Relaxed structures: Pnma CaMnO3(010) on C2/c BiVO4(010)

1 cell of CaMnO3(010) on 1 of BiVO4(010), with [001] along [001]; the film is strained by −2.5% and −3.1% in the plane and +2.6% along its normal. The learned potential PET-MAD placed the film on the substrate, for up to three pairs of terminations. DFT then relaxed up to 6 Å on each side of the interface, with the rest of the substrate held and the rest of the film rigid, and the same atoms of each slab alone.

The interface (8 Bi, 12 Ca, 12 Mn, 68 O and 8 V atoms), relaxed in r2SCAN+rVV10:
108
Lattice="5.1104 0 0 0.0016 5.1177 0 0 0 60.48" pbc="T T F"
O 2.017 1.145 7.827
O 0.517 3.979 7.831
V 1.276 0.001 8.769
Bi 3.841 2.563 8.802
O 5.075 0.831 9.675
O 2.606 4.291 9.655
O 2.585 1.801 10.614
O 5.09 3.321 10.607
V 1.279 2.558 11.51
Bi 3.837 5.117 11.512
O 1.96 3.794 12.45
O 0.594 1.327 12.455
O 3.12 1.288 13.558
O 4.547 3.829 13.558
Bi 1.278 0 14.474
V 3.834 2.559 14.479
O 0 1.835 15.395
O 2.557 3.282 15.395
O 2.556 0.724 16.434
O 0.001 4.394 16.434
V 3.833 0 17.35
Bi 1.278 2.559 17.355
O 4.546 1.271 18.272
O 3.121 3.847 18.272
O 1.991 1.271 19.34
O 0.566 3.847 19.34
V 1.278 0 20.261
Bi 3.834 2.559 20.256
O 0.001 0.724 21.178
O 2.556 4.394 21.178
O 2.555 1.835 22.216
O 0.001 3.282 22.216
Bi 3.833 0 23.137
V 1.278 2.559 23.132
O 0.565 1.288 24.054
O 1.992 3.83 24.054
O 3.094 1.266 25.104
O 4.539 3.803 25.112
Bi 1.348 0.029 25.999
V 3.855 2.541 26.051
O 0.064 1.875 26.947
O 2.649 3.305 26.983
O 2.78 0.748 27.747
O 0.096 4.408 28.327
V 3.801 0.145 28.914
Bi 1.21 2.642 29.103
O 4.3 1.567 29.796
O 2.77 4.242 29.84
O 0.699 3.286 31.191
O 1.218 0.776 31.385
Mn 4.741 1.714 31.707
Mn 2.212 4.342 31.696
O 3.314 2.867 32.027
O 3.681 0.294 32.073
Ca 2.251 1.572 33.526
O 0.008 1.813 33.545
O 1.823 4.335 33.532
Ca 4.689 4.11 33.559
O 3.707 0.24 35.188
O 3.228 2.798 35.197
Mn 4.752 1.757 35.43
Mn 2.186 4.315 35.428
O 1.153 0.716 35.671
O 0.673 3.277 35.677
O 4.445 1.732 37.309
Ca 2.152 1.932 37.309
O 2.492 4.292 37.309
Ca 4.785 4.492 37.31
O 1.132 0.713 38.966
O 0.692 3.273 38.967
Mn 4.745 1.787 39.209
Mn 2.192 4.346 39.209
O 3.688 0.302 39.455
O 3.246 2.858 39.453
Ca 2.228 1.641 41.109
O 5.046 1.841 41.11
Ca 4.709 4.2 41.11
O 1.891 4.4 41.11
O 3.688 0.301 42.765
O 3.246 2.858 42.766
Mn 4.745 1.787 43.01
Mn 2.192 4.346 43.01
O 1.132 0.712 43.254
O 0.692 3.273 43.254
O 4.445 1.732 44.91
Ca 2.152 1.932 44.91
O 2.492 4.292 44.911
Ca 4.785 4.492 44.911
O 1.132 0.713 46.567
O 0.692 3.273 46.568
Mn 4.745 1.787 46.811
Mn 2.192 4.346 46.811
O 3.688 0.302 47.056
O 3.246 2.858 47.054
Ca 2.218 1.631 48.714
O 5.013 1.823 48.718
Ca 4.72 4.191 48.714
O 1.926 4.38 48.718
O 3.728 0.248 50.455
O 3.21 2.807 50.454
Mn 4.753 1.787 50.664
Mn 2.184 4.346 50.664
O 1.175 0.766 50.792
O 0.652 3.325 50.794
Ca 2.224 1.914 52.441
Ca 4.717 4.476 52.442
O 4.588 1.762 52.559
O 2.352 4.321 52.558

The strained slab of Pnma CaMnO3(010) alone (12 Ca, 12 Mn and 36 O atoms), relaxed in r2SCAN+rVV10:
60
Lattice="5.1104 0 0 0.0016 5.1177 0 0 0 34.56" pbc="T T F"
O 1.141 0.692 6.767
O 0.686 3.251 6.768
Mn 4.811 1.71 7.111
Mn 2.126 4.269 7.11
O 3.648 0.287 7.198
O 3.288 2.845 7.198
Ca 2.263 1.58 8.783
Ca 4.674 4.138 8.784
O 5.075 1.771 8.899
O 1.862 4.33 8.899
O 3.722 0.205 10.533
O 3.213 2.764 10.533
Mn 4.742 1.741 10.786
Mn 2.193 4.3 10.786
O 1.162 0.706 11.009
O 0.663 3.265 11.009
O 4.444 1.708 12.653
Ca 2.151 1.908 12.653
O 2.491 4.268 12.653
Ca 4.785 4.468 12.653
O 1.131 0.689 14.309
O 0.691 3.249 14.31
Mn 4.744 1.763 14.553
Mn 2.191 4.322 14.553
O 3.687 0.278 14.798
O 3.245 2.834 14.796
Ca 2.227 1.617 16.453
O 5.046 1.817 16.453
Ca 4.708 4.176 16.454
O 1.89 4.376 16.453
O 3.688 0.277 18.109
O 3.245 2.835 18.109
Mn 4.744 1.763 18.354
Mn 2.191 4.322 18.354
O 1.131 0.688 18.597
O 0.691 3.249 18.598
O 4.444 1.708 20.254
Ca 2.151 1.908 20.254
O 2.491 4.268 20.254
Ca 4.785 4.468 20.255
O 1.131 0.689 21.911
O 0.691 3.249 21.912
Mn 4.744 1.763 22.154
Mn 2.191 4.322 22.154
O 3.687 0.278 22.4
O 3.245 2.834 22.397
Ca 2.217 1.607 24.058
O 5.012 1.798 24.062
Ca 4.719 4.167 24.058
O 1.925 4.356 24.061
O 3.727 0.224 25.798
O 3.209 2.783 25.798
Mn 4.753 1.763 26.007
Mn 2.183 4.322 26.007
O 1.174 0.742 26.136
O 0.651 3.301 26.138
Ca 2.223 1.89 27.785
Ca 4.716 4.452 27.785
O 4.587 1.738 27.903
O 2.351 4.297 27.902

The interface (8 Bi, 12 Ca, 12 Mn, 68 O and 8 V atoms), relaxed in r2SCAN+rVV10:
108
Lattice="5.1104 0 0 0.0016 5.1177 0 0 0 60.48" pbc="T T F"
O 2.406 1.825 7.791
O 0.123 3.327 7.82
V 1.275 2.559 8.747
Bi 3.843 5.098 8.778
O 0.452 1.229 9.633
O 2.111 3.873 9.644
O 3.075 1.259 10.589
O 4.592 3.86 10.59
Bi 1.28 0.001 11.493
V 3.83 2.558 11.489
O 5.068 1.871 12.429
O 2.597 3.245 12.434
O 2.556 0.724 13.521
O 0.001 4.394 13.521
V 3.833 0 14.437
Bi 1.278 2.559 14.442
O 4.546 1.271 15.358
O 3.121 3.847 15.358
O 1.991 1.271 16.426
O 0.566 3.847 16.426
V 1.278 0 17.348
Bi 3.834 2.559 17.343
O 0.001 0.724 18.264
O 2.556 4.394 18.264
O 2.555 1.835 19.303
O 0.001 3.282 19.303
Bi 3.833 0 20.224
V 1.278 2.559 20.219
O 0.565 1.288 21.141
O 1.992 3.83 21.141
O 3.12 1.288 22.208
O 4.547 3.829 22.208
Bi 1.278 0 23.125
V 3.834 2.559 23.13
O 0 1.835 24.046
O 2.557 3.282 24.046
O 2.567 0.747 25.07
O 5.08 4.41 25.096
Bi 1.326 2.479 25.963
V 3.817 5.082 26.05
O 3.139 3.732 26.903
O 4.597 1.152 26.989
O 2.075 0.984 27.675
O 0.427 3.839 28.31
V 1.376 0.072 28.875
Bi 3.922 2.618 29.118
O 0.605 1.296 29.824
O 2.682 4.497 29.776
O 4.479 3.247 31.195
O 3.934 0.752 31.586
Mn 0.418 1.655 31.737
Mn 2.975 4.314 31.714
O 1.879 2.8 31.887
O 1.481 0.237 32.093
Ca 2.908 1.561 33.55
O 0.091 1.81 33.579
Ca 0.464 4.082 33.575
O 3.304 4.225 33.561
O 1.448 0.195 35.215
O 1.938 2.751 35.254
Mn 0.412 1.721 35.465
Mn 2.972 4.273 35.46
O 4.001 0.681 35.676
O 4.492 3.24 35.71
O 0.717 1.691 37.342
Ca 3.011 1.891 37.342
O 2.672 4.249 37.342
Ca 0.379 4.449 37.341
O 4.027 0.673 38.999
O 4.47 3.23 38.998
Mn 0.417 1.746 39.242
Mn 2.972 4.304 39.242
O 1.471 0.258 39.485
O 1.915 2.819 39.487
Ca 2.935 1.6 41.143
O 0.116 1.799 41.142
Ca 0.455 4.158 41.142
O 3.274 4.358 41.142
O 1.472 0.258 42.798
O 1.916 2.818 42.798
Mn 0.417 1.746 43.042
Mn 2.972 4.304 43.043
O 4.028 0.672 43.287
O 4.469 3.229 43.286
O 0.717 1.691 44.943
Ca 3.011 1.891 44.944
O 2.672 4.249 44.943
Ca 0.379 4.449 44.943
O 4.027 0.673 46.6
O 4.47 3.23 46.599
Mn 0.417 1.746 46.843
Mn 2.972 4.304 46.843
O 1.471 0.258 47.086
O 1.915 2.819 47.088
Ca 2.945 1.591 48.747
Ca 0.446 4.149 48.746
O 0.151 1.78 48.75
O 3.24 4.34 48.751
O 1.436 0.207 50.487
O 1.955 2.765 50.487
Mn 0.41 1.746 50.696
Mn 2.981 4.305 50.696
O 3.988 0.725 50.827
O 4.512 3.284 50.825
Ca 2.943 1.875 52.474
Ca 0.451 4.431 52.474
O 0.577 1.721 52.59
O 2.816 4.279 52.591

The interface (8 Bi, 12 Ca, 12 Mn, 68 O and 8 V atoms), relaxed in r2SCAN+rVV10:
108
Lattice="5.1104 0 0 0.0016 5.1177 0 0 0 60.48" pbc="T T F"
O 2.017 1.145 7.519
O 0.517 3.979 7.523
V 1.276 0.001 8.461
Bi 3.841 2.563 8.494
O 2.606 4.291 9.347
O 5.075 0.831 9.367
O 2.585 1.801 10.306
O 5.09 3.321 10.299
V 1.279 2.558 11.202
Bi 3.837 5.117 11.204
O 0.594 1.327 12.148
O 1.96 3.794 12.142
O 3.12 1.288 13.25
O 4.547 3.829 13.25
Bi 1.278 0 14.166
V 3.834 2.559 14.171
O 0 1.835 15.087
O 2.557 3.282 15.087
O 2.556 0.724 16.126
O 0.001 4.394 16.126
V 3.833 0 17.042
Bi 1.278 2.559 17.047
O 4.546 1.271 17.964
O 3.121 3.847 17.964
O 1.991 1.271 19.032
O 0.566 3.847 19.032
Bi 3.834 2.559 19.948
V 1.278 0 19.953
O 0.001 0.724 20.869
O 2.556 4.394 20.869
O 2.555 1.835 21.908
O 0.001 3.282 21.908
Bi 3.833 0 22.829
V 1.278 2.559 22.824
O 0.565 1.288 23.746
O 1.992 3.83 23.746
O 3.151 1.317 24.871
O 4.532 3.807 24.855
Bi 1.263 5.106 25.742
V 3.83 2.567 25.809
O 0.019 1.78 26.714
O 2.492 3.296 26.687
O 5.07 4.269 27.59
O 2.509 0.799 27.736
Bi 1.235 2.539 28.501
V 3.837 5.08 28.56
O 4.71 1.058 29.497
O 3.128 3.885 29.492
O 2.555 1.107 31.734
O 0.385 3.619 31.712
Ca 0.183 0.921 31.846
Ca 2.765 3.507 31.845
O 4.293 2.088 33.473
O 3.782 4.656 33.456
Mn 2.744 1.075 33.587
Mn 0.205 3.62 33.587
O 1.221 0.042 33.811
O 1.736 2.608 33.828
Ca 0.225 1.231 35.533
Ca 2.73 3.796 35.536
O 3.028 1.037 35.558
O 5.035 3.601 35.554
O 1.697 2.553 37.173
O 1.256 5.114 37.173
Mn 2.755 1.069 37.416
Mn 0.2 3.627 37.416
O 4.253 2.142 37.662
O 3.811 4.699 37.659
Ca 0.162 0.923 39.317
O 2.454 1.122 39.317
Ca 2.793 3.481 39.316
O 0.501 3.681 39.317
O 4.253 2.142 40.972
O 3.811 4.699 40.973
Mn 2.755 1.069 41.217
Mn 0.2 3.627 41.217
O 1.697 2.553 41.46
O 1.257 5.113 41.461
O 3.055 1.014 43.118
Ca 0.238 1.215 43.118
O 5.01 3.572 43.117
Ca 2.717 3.772 43.117
O 1.697 2.553 44.774
O 1.256 5.114 44.775
Mn 2.755 1.069 45.018
Mn 0.2 3.627 45.018
O 4.253 2.142 45.263
O 3.811 4.699 45.261
Ca 0.162 0.923 46.918
O 2.454 1.122 46.918
Ca 2.793 3.481 46.918
O 0.501 3.681 46.918
O 4.261 2.133 48.597
O 3.804 4.692 48.597
Mn 2.753 1.078 48.82
Mn 0.201 3.636 48.819
O 1.244 0.03 49.065
O 1.71 2.588 49.065
O 3.046 1.046 50.73
O 5.021 3.606 50.73
Ca 0.264 1.223 50.808
Ca 2.695 3.78 50.807
O 1.665 2.532 52.479
O 1.294 5.091 52.48
Mn 2.819 1.098 52.587
Mn 0.139 3.656 52.587
O 4.305 2.11 52.91
O 3.763 4.668 52.91

The strained slab of Pnma CaMnO3(010) alone (12 Ca, 12 Mn and 36 O atoms), relaxed in r2SCAN+rVV10:
60
Lattice="5.1104 0 0 0.0016 5.1177 0 0 0 34.56" pbc="T T F"
O 2.609 1.094 6.687
O 0.343 3.653 6.687
Ca 0.233 0.953 6.849
Ca 2.72 3.511 6.849
O 4.306 2.083 8.45
O 3.757 4.642 8.45
Mn 2.762 1.076 8.581
Mn 0.19 3.635 8.581
O 1.204 0.069 8.76
O 1.747 2.627 8.76
O 3.017 1.046 10.518
Ca 0.226 1.233 10.536
O 5.045 3.605 10.518
Ca 2.725 3.792 10.536
O 1.253 0.001 12.164
O 1.695 2.558 12.163
Mn 2.753 1.074 12.407
Mn 0.197 3.632 12.407
O 3.808 4.704 12.65
O 4.251 2.147 12.652
Ca 0.16 0.928 14.307
O 2.452 1.127 14.307
Ca 2.791 3.486 14.307
O 0.499 3.686 14.307
O 4.251 2.147 15.963
O 3.809 4.704 15.963
Mn 2.753 1.074 16.207
Mn 0.197 3.632 16.207
O 1.253 0.001 16.452
O 1.695 2.558 16.451
O 3.053 1.019 18.108
Ca 0.236 1.22 18.108
O 5.008 3.577 18.108
Ca 2.715 3.777 18.107
O 1.253 0.001 19.765
O 1.695 2.558 19.764
Mn 2.753 1.074 20.008
Mn 0.197 3.632 20.008
O 4.251 2.147 20.253
O 3.808 4.704 20.251
Ca 0.16 0.928 21.908
O 2.452 1.127 21.908
Ca 2.791 3.486 21.908
O 0.499 3.686 21.908
O 4.259 2.138 23.587
O 3.802 4.697 23.587
Mn 2.751 1.083 23.81
Mn 0.199 3.642 23.809
O 1.242 0.035 24.055
O 1.708 2.593 24.055
O 3.044 1.051 25.721
O 5.018 3.611 25.721
Ca 0.261 1.228 25.798
Ca 2.692 3.785 25.797
O 1.663 2.537 27.47
O 1.292 5.096 27.471
Mn 2.817 1.103 27.578
Mn 0.137 3.661 27.577
O 4.303 2.115 27.9
O 3.761 4.673 27.9
